Relaxed structures: Pm-3m BaSnO3(110) on P42/mnm TiO2(110)

3 cells of BaSnO3(110) on 4 of TiO2(110), with [1-10] along [001]; the film is strained by +4.9% and +1.4% in the plane and −1.7% along its normal. The learned potential PET-MAD placed the film on the substrate, for up to three pairs of terminations. DFT then relaxed up to 6 Å on each side of the interface, with the rest of the substrate held and the rest of the film rigid, and the same atoms of each slab alone.

The interface (21 Ba, 159 O, 21 Sn and 48 Ti atoms), relaxed in r2SCAN+rVV10:
249
Lattice="5.9148 0 0 0 12.9754 0 0 0 53.76" pbc="T T F"
O 0.01 6.484 7.195
O 2.968 6.484 7.195
O 0.01 12.972 7.195
O 2.968 12.972 7.195
Ti 1.497 0.003 8.257
Ti 4.454 0.003 8.257
O 1.484 2.026 8.323
O 4.441 2.026 8.323
O 1.485 4.46 8.329
O 4.442 4.46 8.329
Ti 1.497 6.491 8.257
Ti 4.454 6.491 8.257
O 1.484 8.514 8.323
O 4.441 8.514 8.323
O 1.485 10.948 8.329
O 4.442 10.948 8.329
Ti 0.004 3.245 8.65
Ti 2.961 3.245 8.65
Ti 0.004 9.732 8.65
Ti 2.961 9.732 8.65
O 0 0.003 9.733
O 2.958 0.003 9.733
O 0 6.491 9.733
O 2.958 6.491 9.733
O 0 3.242 10.447
O 2.957 3.242 10.447
O 0 9.73 10.447
O 2.957 9.73 10.447
Ti 0.012 -0.001 11.585
Ti 2.969 -0.001 11.585
Ti 0.012 6.487 11.585
Ti 2.969 6.487 11.585
O 1.478 1.298 11.694
O 4.436 1.298 11.694
O 1.478 5.187 11.694
O 4.435 5.187 11.694
O 1.478 7.786 11.694
O 4.436 7.786 11.694
O 1.478 11.675 11.694
O 4.435 11.675 11.694
Ti 1.478 3.243 11.806
Ti 4.436 3.243 11.806
Ti 1.478 9.731 11.806
Ti 4.436 9.731 11.806
O 0 3.244 12.982
O 2.957 3.244 12.982
O 0 9.732 12.982
O 2.957 9.732 12.982
O 0 0 13.686
O 2.957 0 13.686
O 0 6.488 13.686
O 2.957 6.488 13.686
Ti 1.479 0 14.956
Ti 4.436 0 14.956
O 1.479 1.974 14.956
O 4.436 1.974 14.956
Ti 0 3.244 14.956
Ti 2.957 3.244 14.956
O 1.479 4.514 14.956
O 4.436 4.514 14.956
Ti 1.479 6.488 14.956
Ti 4.436 6.488 14.956
O 1.479 8.462 14.956
O 4.436 8.462 14.956
Ti 0 9.732 14.956
Ti 2.957 9.732 14.956
O 1.479 11.001 14.956
O 4.436 11.001 14.956
O 0 0 16.226
O 2.957 0 16.226
O 0 6.488 16.226
O 2.957 6.488 16.226
O 0 3.244 16.93
O 2.957 3.244 16.93
O 0 9.732 16.93
O 2.957 9.732 16.93
Ti 0 0 18.199
Ti 2.957 0 18.199
O 1.479 1.27 18.199
O 4.436 1.27 18.199
Ti 1.479 3.244 18.199
Ti 4.436 3.244 18.199
O 1.479 5.218 18.199
O 4.436 5.218 18.199
Ti 0 6.488 18.199
Ti 2.957 6.488 18.199
O 1.479 7.758 18.199
O 4.436 7.758 18.199
Ti 1.479 9.732 18.199
Ti 4.436 9.732 18.199
O 1.479 11.705 18.199
O 4.436 11.705 18.199
O 0 3.244 19.469
O 2.957 3.244 19.469
O 0 9.732 19.469
O 2.957 9.732 19.469
O 0 0 20.173
O 2.957 0 20.173
O 0 6.488 20.173
O 2.957 6.488 20.173
Ti 4.477 12.955 21.333
Ti 2.924 3.248 21.411
Ti 1.505 6.504 21.402
O 1.466 8.468 21.418
O 4.449 8.471 21.431
O 1.485 1.975 21.46
O 4.43 1.973 21.477
Ti 5.9 3.23 21.504
O 1.461 4.497 21.471
O 4.45 4.491 21.512
Ti 4.341 6.502 21.473
Ti 2.94 9.723 21.488
Ti 5.904 9.72 21.479
O 1.481 11.016 21.472
O 4.439 11.021 21.468
Ti 1.617 12.955 21.524
O 2.943 6.502 22.645
O 0.006 0.06 22.683
O 5.905 6.505 22.697
O 2.954 0.007 22.765
O 2.885 3.251 23.449
O 2.95 9.619 23.387
O 0.015 9.683 23.429
O 0.032 3.171 23.591
Ti 5.91 0.047 24.459
Ti 5.907 6.412 24.471
Ti 4.271 3.304 24.562
Ti 4.38 9.536 24.673
O 1.429 5.228 24.784
O 1.407 11.735 24.814
O 4.525 11.734 24.777
O 4.464 5.193 24.914
O 4.429 7.645 24.929
Ti 1.412 9.705 24.852
O 1.44 1.222 24.966
O 4.518 1.243 24.983
Ti 1.453 3.18 24.984
O 1.362 7.668 24.965
Ti 2.992 12.825 24.993
Ti 2.83 6.446 25.516
O 2.988 9.918 25.829
O 3.067 3.058 25.95
O 5.892 9.661 26.011
O 0.392 3.512 26.534
O 2.794 5.252 26.898
O 3.053 12.713 26.851
O 2.942 7.771 27.014
Ba 4.513 1.923 27.972
Ba 4.428 10.514 28.037
Sn 1.509 4.24 28.098
Sn 1.575 8.367 28.281
O 1.606 10.527 28.349
Sn 1.655 12.663 28.302
O 1.531 1.7 28.362
Ba 4.49 6.258 28.427
O 1.103 6.292 28.558
O 5.832 12.595 29.391
O 0.006 3.936 29.5
O 3.007 4.04 29.522
O 5.841 8.559 29.459
O 2.976 8.368 29.744
O 3.01 12.594 29.743
Ba 1.573 1.913 30.998
O 4.52 1.869 31.023
Sn 4.523 3.998 31.01
Sn 4.538 12.676 31.036
Ba 1.578 6.18 31.131
O 4.541 6.191 31.088
Sn 4.525 8.427 31.061
Ba 1.574 10.532 31.082
O 4.535 10.53 31.125
O 0.095 4.036 32.469
O 3.052 4.036 32.469
O 0.095 8.361 32.469
O 3.052 8.361 32.469
O 0.095 12.686 32.469
O 3.052 12.686 32.469
O 1.574 1.873 33.902
Ba 4.531 1.873 33.902
Sn 1.574 4.036 33.902
O 1.574 6.198 33.902
Ba 4.531 6.198 33.902
Sn 1.574 8.361 33.902
O 1.574 10.523 33.902
Ba 4.531 10.523 33.902
Sn 1.574 12.686 33.902
O 0.095 4.036 35.335
O 3.052 4.036 35.335
O 0.095 8.361 35.335
O 3.052 8.361 35.335
O 0.095 12.686 35.335
O 3.052 12.686 35.335
Ba 1.574 1.873 36.768
O 4.531 1.873 36.768
Sn 4.531 4.036 36.768
Ba 1.574 6.198 36.768
O 4.531 6.198 36.768
Sn 4.531 8.361 36.768
Ba 1.574 10.523 36.768
O 4.531 10.523 36.768
Sn 4.531 12.686 36.768
O 0.095 4.036 38.201
O 3.052 4.036 38.201
O 0.095 8.361 38.201
O 3.052 8.361 38.201
O 0.095 12.686 38.201
O 3.052 12.686 38.201
O 1.574 1.873 39.634
Ba 4.531 1.873 39.634
Sn 1.574 4.036 39.634
O 1.574 6.198 39.634
Ba 4.531 6.198 39.634
Sn 1.574 8.361 39.634
O 1.574 10.523 39.634
Ba 4.531 10.523 39.634
Sn 1.574 12.686 39.634
O 0.095 4.036 41.067
O 3.052 4.036 41.067
O 0.095 8.361 41.067
O 3.052 8.361 41.067
O 0.095 12.686 41.067
O 3.052 12.686 41.067
Ba 1.555 1.87 42.447
Ba 1.555 6.195 42.447
Ba 1.555 10.52 42.447
O 4.546 1.875 42.525
Sn 4.518 4.035 42.517
O 4.546 6.2 42.525
Sn 4.518 8.361 42.517
O 4.546 10.525 42.525
Sn 4.518 12.686 42.517
O 2.868 4.035 43.705
O 2.868 8.36 43.705
O 2.868 12.685 43.705
O 5.758 4.034 44.215
O 5.758 8.359 44.215
O 5.758 12.684 44.215
O 1.348 1.869 45.262
Sn 1.596 4.035 45.263
O 1.348 6.194 45.262
Sn 1.596 8.36 45.263
O 1.348 10.519 45.262
Sn 1.596 12.685 45.263
Ba 4.298 1.873 45.527
Ba 4.298 6.198 45.527
Ba 4.298 10.523 45.527
O 3.078 4.034 46.522
O 3.078 8.359 46.522
O 3.078 12.684 46.522

The strained slab of Pm-3m BaSnO3(110) alone (21 Ba, 63 O and 21 Sn atoms), relaxed in r2SCAN+rVV10:
105
Lattice="5.9148 0 0 0 12.9754 0 0 0 33.6" pbc="T T F"
O 3.086 4.015 7.046
O 3.086 8.34 7.046
O 3.086 12.665 7.046
Ba 4.322 1.853 8.034
Ba 4.323 6.178 8.035
Ba 4.322 10.503 8.034
O 1.382 1.852 8.312
Sn 1.617 4.015 8.304
O 1.38 6.177 8.311
Sn 1.617 8.34 8.304
O 1.381 10.502 8.311
Sn 1.617 12.665 8.304
O 5.794 4.014 9.379
O 5.794 8.34 9.379
O 5.794 12.665 9.379
O 2.891 4.016 9.86
O 2.891 8.34 9.86
O 2.891 12.665 9.86
Ba 1.566 1.852 11.109
O 4.554 1.853 11.051
Sn 4.532 4.015 11.05
Ba 1.565 6.177 11.109
O 4.554 6.178 11.051
Sn 4.532 8.34 11.05
Ba 1.566 10.502 11.109
O 4.554 10.503 11.051
Sn 4.532 12.665 11.05
O 0.104 4.016 12.501
O 3.061 4.016 12.501
O 0.104 8.341 12.501
O 3.061 8.341 12.501
O 0.104 12.666 12.501
O 3.061 12.666 12.501
O 1.583 1.853 13.934
Ba 4.54 1.853 13.934
Sn 1.583 4.016 13.934
O 1.583 6.178 13.934
Ba 4.54 6.178 13.934
Sn 1.583 8.341 13.934
O 1.583 10.503 13.934
Ba 4.54 10.503 13.934
Sn 1.583 12.666 13.934
O 0.104 4.016 15.367
O 3.061 4.016 15.367
O 0.104 8.341 15.367
O 3.061 8.341 15.367
O 0.104 12.666 15.367
O 3.061 12.666 15.367
Ba 1.583 1.853 16.8
O 4.54 1.853 16.8
Sn 4.54 4.016 16.8
Ba 1.583 6.178 16.8
O 4.54 6.178 16.8
Sn 4.54 8.341 16.8
Ba 1.583 10.503 16.8
O 4.54 10.503 16.8
Sn 4.54 12.666 16.8
O 0.104 4.016 18.233
O 3.061 4.016 18.233
O 0.104 8.341 18.233
O 3.061 8.341 18.233
O 0.104 12.666 18.233
O 3.061 12.666 18.233
O 1.583 1.853 19.666
Ba 4.54 1.853 19.666
Sn 1.583 4.016 19.666
O 1.583 6.178 19.666
Ba 4.54 6.178 19.666
Sn 1.583 8.341 19.666
O 1.583 10.503 19.666
Ba 4.54 10.503 19.666
Sn 1.583 12.666 19.666
O 0.104 4.016 21.099
O 3.061 4.016 21.099
O 0.104 8.341 21.099
O 3.061 8.341 21.099
O 0.104 12.666 21.099
O 3.061 12.666 21.099
Ba 1.564 1.85 22.479
Sn 4.527 4.015 22.549
Ba 1.564 6.175 22.479
Sn 4.527 8.34 22.549
Ba 1.564 10.5 22.479
Sn 4.527 12.665 22.549
O 4.555 1.855 22.557
O 4.555 6.18 22.557
O 4.555 10.505 22.557
O 2.877 4.015 23.737
O 2.877 8.34 23.737
O 2.877 12.665 23.737
O 5.767 4.013 24.247
O 5.767 8.338 24.247
O 5.767 12.664 24.247
O 1.357 1.848 25.294
Sn 1.605 4.014 25.295
O 1.357 6.173 25.294
Sn 1.605 8.339 25.295
O 1.357 10.499 25.294
Sn 1.605 12.665 25.295
Ba 4.307 1.853 25.559
Ba 4.307 6.178 25.559
Ba 4.307 10.503 25.559
O 3.087 4.013 26.554
O 3.087 8.338 26.554
O 3.087 12.664 26.554
